Relaxed structures from a DFT study of one Bi atom on free-standing pristine monolayer GaS

They can include metastable forms and reference structures, such as a clean host or a free molecule. Learned potentials proposed many of the starting structures, and made any amorphous part.

A slab (BiGa32S32, net moment 1 μB), relaxed in r2SCAN+rVV10:
65
Lattice="14.3082 0 0 -7.1541 12.3913 0 0 0 19" pbc="T T F"
S 1.785 1.027 5.979
S 5.36 1.028 5.976
S 8.928 1.026 5.965
S 12.51 1.028 6.006
S -0.007 4.131 5.978
S 3.571 4.128 5.975
S 7.149 4.127 5.979
S 10.729 4.139 5.964
S -1.793 7.221 5.992
S 1.782 7.226 5.977
S 5.359 7.227 5.979
S 8.942 7.228 5.974
S -3.586 10.326 5.993
S -0.007 10.323 5.986
S 3.564 10.318 5.966
S 7.159 10.321 5.966
Ga 0.003 2.068 7.043
Ga 10.704 2.077 7.036
Ga 5.36 5.16 7.049
Ga 8.94 5.163 7.049
Ga 7.153 8.258 7.049
Ga 5.362 11.331 7.037
Ga 3.575 2.064 7.052
Ga 7.147 2.061 7.051
Ga -1.796 5.154 7.064
Ga 1.785 5.162 7.052
Ga -3.584 8.257 7.059
Ga -0.003 8.256 7.058
Ga 3.569 8.258 7.051
Ga -5.377 11.358 7.066
Ga -1.794 11.359 7.058
Ga 1.785 11.357 7.05
Ga 0.059 2.1 9.479
Ga 3.573 2.06 9.492
Ga 7.148 2.062 9.491
Ga 10.669 2.114 9.474
Ga -1.798 5.151 9.508
Ga 1.782 5.163 9.493
Ga 5.359 5.16 9.485
Ga 8.943 5.156 9.489
Ga -3.584 8.258 9.496
Ga -0.003 8.258 9.495
Ga 3.571 8.258 9.491
Ga 7.149 8.266 9.488
Ga 5.376 11.282 9.474
Ga -5.381 11.358 9.511
Ga -1.793 11.358 9.496
Ga 1.792 11.362 9.491
S 12.518 1.032 10.483
S 1.788 1.034 10.592
S 5.361 1.032 10.567
S 8.936 1.034 10.573
S -0.001 4.13 10.59
S 3.573 4.128 10.56
S 7.148 4.129 10.558
S 10.721 4.134 10.598
S -1.793 7.225 10.567
S 1.785 7.225 10.568
S 5.361 7.225 10.557
S 8.934 7.224 10.561
S -3.582 10.325 10.568
S 0.002 10.328 10.563
S 3.575 10.321 10.573
S 7.151 10.315 10.599
Bi 12.817 1.19 13.036

A slab (BiGa32S32, net moment 1 μB), relaxed in r2SCAN+rVV10:
65
Lattice="14.3082 0 0 -7.1541 12.3913 0 0 0 19" pbc="T T F"
S 1.786 1.032 5.608
S 5.365 1.031 5.601
S 8.94 1.031 5.601
S 12.519 1.032 5.608
S -0.002 4.13 5.607
S 3.574 4.133 5.601
S 7.153 4.131 5.602
S 10.731 4.133 5.601
S -1.79 7.229 5.607
S 1.787 7.229 5.607
S 5.362 7.229 5.601
S 8.943 7.229 5.601
S -3.58 10.327 5.607
S -0.002 10.326 5.607
S 3.577 10.327 5.607
S 7.153 10.328 5.608
Ga -0.002 2.066 6.683
Ga 3.578 2.067 6.673
Ga 7.153 2.065 6.675
Ga 10.727 2.067 6.673
Ga -1.79 5.163 6.679
Ga 1.787 5.163 6.679
Ga 5.364 5.164 6.675
Ga 8.941 5.164 6.675
Ga -3.579 8.261 6.679
Ga -0.002 8.261 6.68
Ga 3.576 8.261 6.679
Ga 7.153 8.258 6.673
Ga -5.367 11.359 6.683
Ga -1.791 11.359 6.679
Ga 1.787 11.359 6.679
Ga 5.364 11.359 6.683
Ga -0.002 2.067 9.122
Ga 3.58 2.068 9.11
Ga 7.152 2.065 9.114
Ga 10.725 2.068 9.11
Ga -1.79 5.163 9.118
Ga 1.787 5.163 9.118
Ga 5.364 5.164 9.113
Ga 8.941 5.164 9.114
Ga -3.579 8.262 9.118
Ga -0.002 8.261 9.118
Ga 3.576 8.262 9.118
Ga 7.152 8.256 9.11
Ga -5.366 11.358 9.122
Ga -1.791 11.359 9.118
Ga 1.788 11.359 9.118
Ga 5.363 11.358 9.122
S 1.792 1.036 10.191
S 5.364 1.034 10.189
S 8.941 1.035 10.189
S 12.513 1.036 10.191
S -0.002 4.131 10.195
S 3.577 4.13 10.188
S 7.152 4.131 10.186
S 10.728 4.13 10.189
S -1.791 7.228 10.191
S 1.787 7.228 10.191
S 5.365 7.227 10.188
S 8.94 7.228 10.188
S -3.578 10.326 10.195
S -0.002 10.327 10.191
S 3.575 10.326 10.195
S 7.153 10.32 10.191
Bi 0 -0.001 13.399

A slab (BiGa32S32, net moment 1 μB), relaxed in r2SCAN+rVV10:
65
Lattice="14.3082 0 0 -7.1541 12.3913 0 0 0 19" pbc="T T F"
S 1.786 1.033 5.56
S 5.365 1.032 5.557
S 8.941 1.032 5.557
S 12.519 1.033 5.56
S -0.002 4.13 5.561
S 3.576 4.131 5.555
S 7.153 4.131 5.56
S 10.729 4.131 5.555
S -1.79 7.229 5.557
S 1.787 7.229 5.557
S 5.364 7.228 5.56
S 8.941 7.228 5.56
S -3.578 10.326 5.557
S -0.002 10.326 5.559
S 3.575 10.326 5.557
S 7.153 10.325 5.555
Ga -0.001 2.065 6.636
Ga 3.577 2.067 6.63
Ga 7.153 2.065 6.632
Ga 10.729 2.067 6.63
Ga -1.792 5.164 6.63
Ga 1.789 5.164 6.629
Ga 5.363 5.163 6.632
Ga 8.942 5.163 6.632
Ga -3.578 8.261 6.631
Ga -0.001 8.261 6.631
Ga 3.575 8.261 6.631
Ga 7.153 8.262 6.632
Ga -5.368 11.357 6.63
Ga -1.79 11.359 6.631
Ga 1.787 11.359 6.631
Ga 5.365 11.357 6.629
Ga -0.001 2.065 9.075
Ga 3.578 2.066 9.068
Ga 7.153 2.065 9.07
Ga 10.727 2.066 9.068
Ga -1.792 5.165 9.068
Ga 1.789 5.165 9.068
Ga 5.363 5.163 9.071
Ga 8.942 5.163 9.072
Ga -3.578 8.261 9.07
Ga -0.002 8.261 9.07
Ga 3.575 8.261 9.07
Ga 7.153 8.262 9.071
Ga -5.367 11.356 9.068
Ga -1.79 11.359 9.07
Ga 1.788 11.359 9.07
Ga 5.364 11.356 9.068
S 1.79 1.031 10.143
S 5.364 1.033 10.144
S 8.941 1.033 10.144
S 12.515 1.031 10.143
S -0.001 4.134 10.142
S 3.574 4.13 10.145
S 7.153 4.13 10.144
S 10.731 4.13 10.146
S -1.79 7.228 10.144
S 1.787 7.228 10.143
S 5.364 7.229 10.143
S 8.941 7.229 10.143
S -3.579 10.326 10.144
S -0.001 10.326 10.143
S 3.576 10.326 10.143
S 7.153 10.328 10.145
Bi -0.009 2.076 13.445

A slab (BiGa32S32, net moment 1 μB), relaxed in r2SCAN+rVV10:
65
Lattice="14.3082 0 0 -7.1541 12.3913 0 0 0 19" pbc="T T F"
S 1.79 1.031 5.907
S 5.369 1.029 5.882
S 8.954 1.025 5.881
S 12.536 1.028 5.91
S 0.002 4.125 5.918
S 3.574 4.132 5.875
S 7.158 4.128 5.882
S 10.741 4.128 5.875
S -1.795 7.231 5.915
S 1.794 7.228 5.919
S 5.367 7.227 5.908
S 8.94 7.228 5.922
S -3.578 10.328 5.921
S 0.007 10.317 5.875
S 3.588 10.313 5.91
S 7.175 10.313 6.075
Ga 0.011 2.06 6.997
Ga 3.587 2.073 6.958
Ga 7.162 2.06 6.951
Ga 10.735 2.068 6.959
Ga 5.364 5.149 6.958
Ga 8.953 5.146 6.961
Ga -1.794 5.16 6.977
Ga 1.798 5.156 6.979
Ga -3.582 8.263 6.995
Ga -0.001 8.266 6.977
Ga 3.586 8.253 6.998
Ga -1.769 11.358 6.961
Ga 1.787 11.353 6.959
Ga 5.337 11.374 7.012
Ga 7.148 8.195 7.052
Ga -5.311 11.396 7.052
Ga 0.011 2.073 9.439
Ga 3.61 2.108 9.396
Ga 7.166 2.058 9.388
Ga 10.724 2.09 9.397
Ga 5.344 5.113 9.396
Ga 8.968 5.114 9.397
Ga -1.795 5.163 9.415
Ga 1.796 5.157 9.418
Ga 3.574 8.246 9.44
Ga -3.584 8.264 9.431
Ga -0.004 8.266 9.415
Ga -1.734 11.36 9.397
Ga 1.763 11.352 9.397
Ga 5.19 11.459 9.442
Ga 7.1 8.012 9.487
Ga -5.176 11.528 9.487
S 5.383 1.037 10.463
S 8.948 1.029 10.463
S 12.487 1.105 10.521
S 1.855 1.168 10.55
S -0.003 4.146 10.487
S 3.579 4.129 10.503
S 7.159 4.112 10.463
S 10.74 4.12 10.502
S 8.989 7.131 10.515
S -1.79 7.228 10.485
S 1.772 7.222 10.487
S -3.469 10.333 10.515
S 0.013 10.323 10.502
S 3.496 10.317 10.522
S 5.28 7.102 10.551
Bi 7.21 10.294 10.812
S 6.746 10.562 13.125

A slab (BiGa32S32, net moment 1 μB), relaxed in r2SCAN+rVV10:
65
Lattice="14.3082 0 0 -7.1541 12.3913 0 0 0 19" pbc="T T F"
Bi -6.15 11.012 6.312
S 6.253 9.797 7.421
S 12.568 1.011 7.942
S 8.95 7.274 7.942
S 8.955 1.035 8.03
S 0.005 4.144 7.99
S 3.604 4.147 8.03
S 7.16 4.143 8.034
S 10.745 4.138 7.994
S 5.254 7.066 8.042
S -1.78 7.232 7.991
S 1.737 7.202 8.017
S 0.011 10.346 8.03
S 3.371 10.314 8.036
S -3.348 10.359 8.045
S 5.43 1.074 8.066
S 1.944 1.242 8.055
Ga -5.298 11.413 8.827
Ga 7.06 8.213 8.931
Ga 5.273 11.291 8.925
Ga 0.03 2.084 9.05
Ga 10.767 2.055 9.049
Ga -3.553 8.283 9.049
Ga 7.21 2.099 9.132
Ga 1.795 5.144 9.098
Ga -1.775 5.175 9.067
Ga 8.953 5.197 9.051
Ga 3.512 8.228 9.076
Ga -0.018 8.28 9.098
Ga 3.698 2.16 9.177
Ga 5.355 5.093 9.168
Ga -1.673 11.416 9.169
Ga 1.712 11.388 9.163
Ga -5.365 11.365 11.308
Ga 7.145 8.293 11.389
Ga 5.385 11.334 11.384
Ga 0.012 2.076 11.474
Ga 10.751 2.064 11.491
Ga -1.775 5.175 11.504
Ga 1.8 5.155 11.544
Ga 8.951 5.183 11.492
Ga -3.566 8.271 11.474
Ga -0.005 8.279 11.543
Ga 3.557 8.253 11.503
Ga 3.643 2.1 11.593
Ga 7.19 2.088 11.577
Ga 5.375 5.14 11.588
Ga -1.737 11.401 11.587
Ga 1.768 11.383 11.583
S 1.802 0.999 12.488
S 12.544 0.99 12.504
S 5.391 7.264 12.537
S 8.918 7.271 12.508
S 3.615 10.336 12.535
S 7.185 10.347 12.451
S -3.608 10.359 12.489
S 8.988 1.059 12.638
S -0.003 4.119 12.59
S 10.742 4.137 12.558
S 7.199 4.159 12.64
S -1.804 7.237 12.589
S 1.783 7.229 12.607
S 5.412 1.06 12.688
S 3.574 4.153 12.686
S 0.01 10.318 12.678

A slab (BiGa32S32, net moment 1 μB), relaxed in r2SCAN+rVV10:
65
Lattice="14.3082 0 0 -7.1541 12.3913 0 0 0 19" pbc="T T F"
S 13.003 0.752 5.877
S 2.08 0.935 7.37
Ga -0.055 1.843 7.405
S 7.384 10.12 7.366
Ga 5.525 11.512 7.403
S -0.012 4.175 7.583
S 3.526 10.308 7.571
S 3.619 4.12 7.734
S 5.396 7.196 7.732
S -3.481 10.269 7.749
S 5.473 1.034 7.805
S -1.756 7.144 7.814
S 8.995 7.132 7.806
S 1.824 7.204 7.797
S 0.086 10.337 7.812
S 7.214 4.095 7.861
S 9.097 1.08 8.006
S 10.768 3.971 8.008
Ga -5.367 11.357 8.613
Ga 3.587 2.032 8.754
Ga 1.785 5.08 8.778
Ga 5.393 5.147 8.843
Ga -3.538 8.218 8.842
Ga 0.023 8.246 8.839
Ga 3.645 8.304 8.773
Ga 7.187 8.268 8.753
Ga -1.734 11.345 8.842
Ga -1.741 5.072 8.92
Ga 1.89 11.361 8.913
Ga 7.207 2.046 8.966
Ga 8.986 5.125 8.967
Ga 10.665 2.102 9.4
Bi 13 0.747 9.542
Ga -5.469 11.419 11.105
Ga 3.482 2.071 11.204
Ga 1.737 5.131 11.226
Ga 3.581 8.323 11.221
Ga 7.103 8.341 11.202
Ga 5.346 5.174 11.274
Ga -3.61 8.284 11.265
Ga -0.032 8.279 11.263
Ga -1.825 11.377 11.265
Ga 7.095 2.066 11.4
Ga -1.824 5.176 11.386
Ga 8.913 5.214 11.401
Ga 1.761 11.384 11.38
Ga -0.288 2.036 11.784
Ga 10.533 2.181 11.825
Ga 5.254 11.628 11.791
S -3.68 10.386 12.237
S 1.73 1.017 12.328
S 5.234 1.046 12.344
S 3.533 4.126 12.295
S 1.796 7.227 12.253
S 5.347 7.269 12.293
S 8.865 7.336 12.344
S 7.141 10.384 12.331
S 7.095 4.164 12.425
S -1.813 7.283 12.369
S -0.058 10.322 12.366
S -0.013 4.215 12.491
S 3.502 10.299 12.483
S 8.728 0.97 12.645
S 10.677 4.349 12.648
S 12.279 1.174 13.123

A slab (BiGa32S32, net moment 1 μB), relaxed in r2SCAN+rVV10:
65
Lattice="14.3082 0 0 -7.1541 12.3913 0 0 0 19" pbc="T T F"
S 5.363 1.037 6.39
S 8.942 1.032 6.371
S 0.027 4.095 6.432
S 7.149 4.129 6.39
S 10.768 4.113 6.37
S -1.74 7.199 6.404
S 1.832 7.222 6.432
S 8.953 7.234 6.438
S -3.577 10.314 6.439
S 0.033 10.302 6.37
S 1.79 0.992 6.49
S 3.593 4.12 6.45
S 5.401 7.246 6.489
S 7.127 10.341 6.581
S 12.537 0.929 6.673
S 3.675 10.362 6.674
Ga 8.964 5.131 7.435
Ga -1.75 11.356 7.435
Ga 3.589 2.047 7.515
Ga 7.158 2.062 7.464
Ga 10.692 2.073 7.495
Ga -1.766 5.133 7.488
Ga 1.802 5.155 7.513
Ga 5.386 5.16 7.515
Ga -3.527 8.231 7.467
Ga 0.036 8.255 7.488
Ga 1.762 11.387 7.495
Ga 0.034 2.066 7.575
Ga 3.593 8.23 7.575
Ga 7.192 8.259 7.579
Ga -5.345 11.325 7.578
Ga 5.456 11.306 7.907
Ga 7.139 2.073 9.911
Ga 10.645 2.133 9.907
Ga -1.766 5.129 9.934
Ga 8.965 5.094 9.86
Ga -3.482 8.206 9.888
Ga 0.04 8.256 9.934
Ga -1.717 11.372 9.861
Ga 1.687 11.398 9.907
Ga 3.567 2.04 9.953
Ga 0.012 2.082 9.993
Ga 1.798 5.157 9.954
Ga 5.381 5.182 9.953
Ga 3.569 8.241 9.993
Ga 7.249 8.296 10.029
Ga -5.349 11.258 10.029
Ga 5.301 11.397 10.459
S 9.055 7.121 10.948
S -3.428 10.281 10.949
S 5.371 1.015 10.99
S 8.903 1.054 11.014
S 12.424 1.258 11.033
S 0.025 4.142 11.048
S 3.594 4.119 11.015
S 7.172 4.133 10.99
S 10.721 4.158 11.01
S -1.733 7.195 10.999
S 1.79 7.201 11.048
S 5.401 7.248 11.05
S -0.029 10.319 11.01
S 3.335 10.295 11.032
S 1.787 0.99 11.05
Bi 8.031 9.819 12.298
S 5.944 11.025 12.63

A slab (BiGa32S32, net moment 1 μB), relaxed in r2SCAN+rVV10:
65
Lattice="14.3082 0 0 -7.1541 12.3913 0 0 0 19" pbc="T T F"
S 5.37 1.056 5.93
S 8.936 1.056 5.93
S -0.001 4.139 5.929
S 3.577 4.154 5.937
S 7.153 4.158 5.931
S 10.73 4.154 5.937
S -1.784 7.24 5.936
S 1.783 7.24 5.935
S -0.001 10.342 5.943
S 7.153 10.363 5.911
S 1.793 1.027 5.987
S 12.514 1.028 5.988
S 5.369 7.268 5.975
S 8.938 7.268 5.975
S -3.58 10.344 5.962
S 3.579 10.345 5.963
Ga 0 2.087 7.02
Ga 3.591 2.09 7.012
Ga 7.153 2.094 7.01
Ga 10.715 2.09 7.012
Ga -1.784 5.175 7.013
Ga 1.782 5.175 7.013
Ga 5.368 5.185 7.015
Ga 8.939 5.186 7.015
Ga -3.555 8.277 7.027
Ga 0 8.274 7.017
Ga 3.554 8.277 7.027
Ga 7.154 8.333 7.03
Ga -1.785 11.387 7.012
Ga 1.784 11.387 7.012
Ga -5.382 11.344 7.052
Ga 5.382 11.344 7.052
Ga 0 2.071 9.443
Ga 3.598 2.092 9.444
Ga 10.707 2.093 9.444
Ga 5.378 5.215 9.449
Ga 8.928 5.216 9.449
Ga -1.774 11.389 9.447
Ga 1.771 11.39 9.447
Ga 7.153 2.107 9.453
Ga -1.781 5.166 9.455
Ga 1.78 5.167 9.455
Ga -3.55 8.263 9.459
Ga 0 8.271 9.458
Ga 3.549 8.263 9.459
Ga 7.155 8.456 9.497
Ga -5.393 11.237 9.52
Ga 5.389 11.24 9.521
S 1.799 1.015 10.473
S 12.506 1.018 10.474
S 5.373 1.06 10.53
S 8.933 1.06 10.53
S 0 4.122 10.535
S 3.586 4.162 10.522
S 7.153 4.173 10.53
S 10.72 4.162 10.523
S -1.775 7.224 10.537
S 1.775 7.225 10.538
S 5.38 7.299 10.506
S 8.929 7.298 10.508
S -3.518 10.322 10.542
S -0.001 10.344 10.527
S 3.516 10.323 10.542
Bi 7.153 10.77 11.919
S 7.153 8.737 13.089

A slab (BiGa32S32, net moment 1 μB), relaxed in r2SCAN+rVV10:
65
Lattice="14.3082 0 0 -7.1541 12.3913 0 0 0 19" pbc="T T F"
S 7.151 8.92 6.37
Bi 7.155 11.331 6.702
S -3.614 10.337 7.95
S 3.613 10.337 7.949
S 5.353 1.038 8.01
S 8.954 1.038 8.01
S 3.557 4.099 7.989
S 7.153 4.076 7.986
S 10.75 4.099 7.99
S -0.001 4.186 8.001
S 5.217 7.024 7.968
S 9.089 7.025 7.968
S -1.767 7.235 7.951
S 1.765 7.235 7.951
S -0.001 10.337 7.985
S 1.824 1.175 8.051
S 12.483 1.175 8.051
Ga 7.153 8.176 8.541
Ga -3.557 8.254 9.007
Ga -0.001 8.263 9.046
Ga 3.556 8.254 9.007
Ga -5.445 11.414 8.971
Ga -1.815 11.354 9.047
Ga 1.813 11.354 9.047
Ga 5.443 11.414 8.971
Ga 7.153 2.039 9.089
Ga 3.624 2.111 9.139
Ga 10.683 2.111 9.139
Ga 0 2.166 9.111
Ga 5.348 5.046 9.093
Ga 8.958 5.046 9.093
Ga -1.806 5.191 9.066
Ga 1.805 5.191 9.066
Ga 7.154 8.357 11.093
Ga -3.559 8.281 11.425
Ga 3.558 8.281 11.425
Ga -5.384 11.384 11.422
Ga 5.384 11.384 11.422
Ga 0 2.115 11.533
Ga 7.153 2.061 11.536
Ga 5.377 5.116 11.505
Ga 8.93 5.116 11.505
Ga -1.803 5.189 11.512
Ga 1.802 5.189 11.512
Ga -0.001 8.268 11.486
Ga -1.798 11.369 11.484
Ga 1.797 11.369 11.484
Ga 3.594 2.091 11.565
Ga 10.714 2.091 11.565
S 5.445 7.286 12.326
S 8.862 7.286 12.327
S 7.154 10.286 12.42
S -3.611 10.34 12.511
S 0 10.336 12.549
S 3.611 10.34 12.51
S 1.778 1.03 12.561
S 5.368 1.02 12.61
S 8.939 1.02 12.609
S 12.529 1.03 12.561
S 7.153 4.121 12.629
S -0.001 4.178 12.596
S 3.573 4.162 12.63
S 10.734 4.162 12.629
S -1.806 7.26 12.568
S 1.805 7.26 12.567
